Relaxed crystal structures

SrHfZr2N4 (R-3m), relaxed in r2SCAN:
{"group": "R-3m", "cell": {"a": 3.286, "c": 33.569}, "sites": [["Sr", "3a", 0, 0, 0], ["Hf", "3b", 0, 0, 0.5], ["Zr", "6c", 0, 0, 0.2455], ["N", "6c", 0, 0, 0.129], ["N", "6c", 0, 0, 0.3869]]}

HfZr2As2Te2 (R-3m), relaxed in r2SCAN:
{"group": "R-3m", "cell": {"a": 3.906, "c": 39.622}, "sites": [["Hf", "3a", 0, 0, 0], ["Zr", "6c", 0, 0, 0.4095], ["As", "6c", 0, 0, 0.2953], ["Te", "6c", 0, 0, 0.1227]]}

CsHfZr3As2Te4 (Pm), relaxed in r2SCAN:
{"group": "Pm", "cell": {"a": 6.836, "b": 3.99, "c": 12.586, "beta": 89.37}, "sites": [["Cs", "1a", 0, 0, 0.5], ["As", "1a", 0.0026, 0, 0.0011], ["As", "1b", 0.4973, 0.5, 0.0019], ["Hf", "1a", 0.3341, 0, 0.1154], ["Zr", "1b", 0.8306, 0.5, 0.116], ["Zr", "1a", 0.6669, 0, 0.8862], ["Zr", "1b", 0.168, 0.5, 0.8833], ["Te", "1a", 0.6579, 0, 0.2615], ["Te", "1b", 0.1682, 0.5, 0.2583], ["Te", "1a", 0.3402, 0, 0.7381], ["Te", "1b", 0.8331, 0.5, 0.7401]]}

CsHf4Zr6As8Te4 (P2/m), relaxed in r2SCAN:
{"group": "P2/m", "cell": {"a": 6.74, "b": 3.917, "c": 21.95, "beta": 89.61}, "sites": [["Cs", "1c", 0, 0, 0.5], ["Zr", "1a", 0, 0, 0], ["Zr", "1e", 0.5, 0.5, 0], ["As", "2m", 0.3323, 0, 0.0709], ["As", "2n", 0.8325, 0.5, 0.0708], ["Zr", "2m", 0.6652, 0, 0.1435], ["Zr", "2n", 0.1646, 0.5, 0.1436], ["As", "2m", -0.0032, 0, 0.2132], ["As", "2n", 0.4976, 0.5, 0.2127], ["Hf", "2m", 0.3309, 0, 0.2778], ["Hf", "2n", 0.8285, 0.5, 0.2787], ["Te", "2m", 0.6592, 0, 0.3618], ["Te", "2n", 0.1644, 0.5, 0.3607]]}

CsHf2Zr4As4Te4 (P2/m), relaxed in r2SCAN:
{"group": "P2/m", "cell": {"a": 6.848, "b": 3.987, "c": 15.656, "beta": 97.86}, "sites": [["Cs", "1g", 0.5, 0, 0.5], ["Hf", "1a", 0, 0, 0], ["Hf", "1e", 0.5, 0.5, 0], ["As", "2m", 0.3637, 0, 0.0947], ["As", "2n", 0.8639, 0.5, 0.0941], ["Zr", "2m", 0.7275, 0, 0.1851], ["Zr", "2n", 0.2255, 0.5, 0.1864], ["Te", "2m", 0.0959, 0, 0.3054], ["Te", "2n", 0.6005, 0.5, 0.3041]]}

CsHf2Zr4As3Te6 (C2/m), relaxed in r2SCAN:
{"group": "C2/m", "cell": {"a": 6.826, "b": 11.817, "c": 12.849, "beta": 90.44}, "sites": [["Cs", "2c", 0, 0, 0.5], ["As", "2a", 0, 0, 0], ["As", "4g", 0, 0.3363, 0], ["Hf", "4i", 0.3333, 0, 0.1158], ["Zr", "8j", 0.3362, 0.333, 0.1142], ["Te", "4i", 0.6656, 0, 0.2561], ["Te", "8j", 0.6731, 0.3337, 0.257]]}

CsHf2Zr4As3Te6 (C2/m), relaxed in PBEsol:
{"group": "C2/m", "cell": {"a": 6.713, "b": 11.625, "c": 12.681, "beta": 90.3}, "sites": [["Cs", "2c", 0, 0, 0.5], ["As", "2a", 0, 0, 0], ["As", "4g", 0, 0.3358, 0], ["Hf", "4i", 0.3327, 0, 0.1165], ["Zr", "8j", 0.3353, 0.3329, 0.1147], ["Te", "4i", 0.665, 0, 0.2594], ["Te", "8j", 0.6713, 0.3332, 0.2602]]}

CsHf2Zr4Si3Te6 (C2/m), relaxed in r2SCAN:
{"group": "C2/m", "cell": {"a": 6.755, "b": 11.693, "c": 12.945, "beta": 90.42}, "sites": [["Cs", "2c", 0, 0, 0.5], ["Si", "2a", 0, 0, 0], ["Si", "4g", 0, 0.335, 0], ["Hf", "4i", 0.3333, 0, 0.1163], ["Zr", "8j", 0.3355, 0.3331, 0.116], ["Te", "4i", 0.6651, 0, 0.2574], ["Te", "8j", 0.6731, 0.3337, 0.2583]]}

RbHf2Zr4As3Te6 (C2/m), relaxed in r2SCAN:
{"group": "C2/m", "cell": {"a": 6.819, "b": 11.814, "c": 12.432, "beta": 90.43}, "sites": [["Rb", "2c", 0, 0, 0.5], ["As", "2a", 0, 0, 0], ["As", "4g", 0, 0.3365, 0], ["Hf", "4i", 0.3333, 0, 0.12], ["Zr", "8j", 0.3359, 0.3326, 0.1181], ["Te", "4i", 0.666, 0, 0.2648], ["Te", "8j", 0.6726, 0.3336, 0.2659]]}

KHf2Zr4As3Te6 (C2/m), relaxed in r2SCAN:
{"group": "C2/m", "cell": {"a": 6.819, "b": 11.814, "c": 12.029, "beta": 90.36}, "sites": [["K", "2c", 0, 0, 0.5], ["As", "2a", 0, 0, 0], ["As", "4g", 0, 0.3365, 0], ["Hf", "4i", 0.3331, 0, 0.124], ["Zr", "8j", 0.3356, 0.3327, 0.122], ["Te", "4i", 0.6651, 0, 0.2737], ["Te", "8j", 0.6721, 0.3335, 0.2748]]}

KHf2Zr6As4Te8 (P-3m1), relaxed in r2SCAN:
{"group": "P-3m1", "cell": {"a": 7.865, "c": 12.029}, "sites": [["K", "1b", 0, 0, 0.5], ["As", "1a", 0, 0, 0], ["As", "3e", 0.5, 0, 0], ["Hf", "2d", "2/3", "1/3", 0.1227], ["Zr", "6i", 0.1672, 0.8328, 0.1237], ["Te", "2d", "1/3", "2/3", 0.2774], ["Te", "6i", 0.8305, 0.1695, 0.2748]]}

KHf2Zr4As3Te6 (Cm), relaxed in r2SCAN:
{"group": "Cm", "cell": {"a": 6.816, "b": 11.808, "c": 12.293, "beta": 79.48}, "sites": [["K", "2a", 0.8333, 0, 0.5], ["As", "2a", 0.0034, 0, 0.0006], ["As", "4b", 0.0036, 0.3365, 0.0009], ["Hf", "2a", 0.2948, 0, 0.1242], ["Hf", "2a", 0.7115, 0, 0.8769], ["Zr", "4b", 0.2982, 0.3329, 0.1224], ["Zr", "4b", 0.7093, 0.3326, 0.8795], ["Te", "2a", 0.5761, 0, 0.2735], ["Te", "2a", 0.4266, 0, 0.728], ["Te", "4b", 0.5827, 0.3336, 0.2745], ["Te", "4b", 0.4267, 0.3335, 0.7272]]}

KHf2Zr4As3Te6 (Amm2), relaxed in r2SCAN:
{"group": "Amm2", "cell": {"a": 12.192, "b": 11.821, "c": 6.845}, "sites": [["K", "2b", 0.5, 0, 0], ["As", "2a", 0, 0, 0.0092], ["As", "4d", 0, 0.3356, 0.0028], ["Hf", "4c", 0.1305, 0, 0.3372], ["Zr", "8f", 0.1289, 0.3334, 0.338], ["Te", "4c", 0.2766, 0, 0.6664], ["Te", "8f", 0.2768, 0.3335, 0.6738]]}
